Relaxed crystal structures

ZnF2 (P42/mnm), no spin, relaxed in r2SCAN+rVV10:
{"group": "P4_2/mnm", "cell": {"a": 4.681, "c": 3.122}, "sites": [["Zn", "2a", 0, 0, 0], ["F", "4f", 0.3029, 0.3029, 0]]}

ZnCl2 (I-42d), no spin, relaxed in r2SCAN+rVV10:
{"group": "I-42d", "cell": {"a": 5.288, "c": 10.301}, "sites": [["Zn", "4a", 0, 0, 0], ["Cl", "8d", 0.2502, 0.25, 0.125]]}

Hg3ZnSe4 (I-42m), relaxed in r2SCAN:
{"group": "I-42m", "cell": {"a": 6.052, "c": 12.075}, "sites": [["Hg", "2a", 0, 0, 0], ["Hg", "4d", 0, 0.5, 0.25], ["Zn", "2b", 0, 0, 0.5], ["Se", "8i", 0.2345, 0.2345, 0.3819]]}
